Relaxed surfaces of BiVO4 (I41/amd)

Miller indices refer to the conventional cell with roughly a = 7.3 Å, c = 6.5 Å. A slab's termination, or an adsorbate's site, needn't be the most stable one. Unless it was free, the lattice is the bulk crystal's, which may come from another functional.

A (213) slab (12 Bi, 48 O and 12 V atoms), relaxed in r2SCAN:
72
Lattice="6.0862 0 0 -1.7043 15.7319 0 0 0 28.2434" pbc="T T F"
O -1.38 15.002 7.367
O 2.948 13.11 8.193
Bi 1.43 11.543 8.342
V 4.421 13.943 8.515
O -0.24 12.867 8.82
O 0.464 9.586 9.142
O 3.465 10.308 9.281
O 4.883 7.501 9.846
Bi 3.232 5.984 10.134
O 4.399 14.709 10.13
V 0.152 8.403 10.279
O 1.563 7.384 10.547
O 1.7 11.834 10.479
V 3.205 10.943 10.763
O 2.222 4.132 10.948
O 5.174 4.74 11.054
Bi -0.044 13.409 11.195
O 4.532 11.91 11.385
O 0.648 1.886 11.512
Bi 5.193 0.399 11.758
O -0.009 9.076 11.888
V 1.927 2.889 12.041
O 3.07 9.764 11.997
O 3.533 6.421 12.226
O 3.334 1.953 12.331
V 4.949 5.397 12.547
O 2.222 14.224 12.659
O -0.977 14.88 12.8
Bi 1.8 7.999 13.02
O 0.228 6.246 13.152
O 0.49 12.295 13.237
Bi 4.933 10.392 13.514
O 1.681 3.502 13.661
O 4.71 4.237 13.806
V 1.891 13.076 13.831
O 5.33 0.89 14.067
O 3.191 11.993 14.176
O 3.812 8.647 14.437
V -1.16 15.539 14.413
O 0.755 9.382 14.583
Bi 3.589 2.491 14.73
O 1.946 0.588 15.006
O 2.207 6.637 15.091
Bi 0.636 4.885 15.224
O 1.708 13.736 15.443
O -1.491 14.392 15.585
V 3.573 7.487 15.696
O -0.899 10.931 15.912
O 4.988 6.463 16.018
O 5.451 3.12 16.246
V 0.509 9.995 16.203
O 2.444 3.808 16.356
Bi 3.329 12.484 16.485
O 1.787 10.998 16.732
O 3.989 0.974 16.858
Bi 0.775 15.206 17.049
O 3.347 8.143 17.189
O 0.214 8.752 17.295
V 5.316 1.94 17.48
O 0.873 5.499 17.696
O 0.736 1.049 17.765
V 2.284 4.481 17.965
Bi 5.289 6.9 18.11
O 2.419 13.907 18.113
O 3.639 5.382 18.398
O 5.056 2.576 18.962
O 1.971 3.297 19.101
O 2.675 0.017 19.423
V 2.397 14.672 19.729
Bi 1.006 1.341 19.901
O 3.869 15.505 20.05
O 2.111 13.613 20.877

A (110) slab (4 Bi, 16 O and 4 V atoms), relaxed in r2SCAN:
24
Lattice="6.0862 0 0 -2.6776 5.4656 0 0 0 24.1765" pbc="T T F"
O 0.484 0.005 7.275
O 4.263 2.728 7.275
V -2.008 4.099 8.175
Bi 2.374 1.366 8.369
O 2.618 3.599 9.115
O -0.548 4.6 9.115
O 3.996 0.937 9.836
O 0.751 1.796 9.836
Bi 1.035 4.099 10.661
V -0.669 1.366 10.766
O -0.892 2.745 11.694
O 2.962 5.453 11.694
O 2.151 2.745 12.482
O -0.082 5.453 12.482
V 2.374 1.366 13.411
Bi -2.008 4.099 13.515
O 0.953 0.937 14.34
O 3.794 1.796 14.34
O -0.425 3.599 15.061
O 2.495 4.6 15.061
Bi -0.669 1.366 15.808
V 1.035 4.099 16.002
O 3.527 0.005 16.901
O 1.22 2.728 16.901
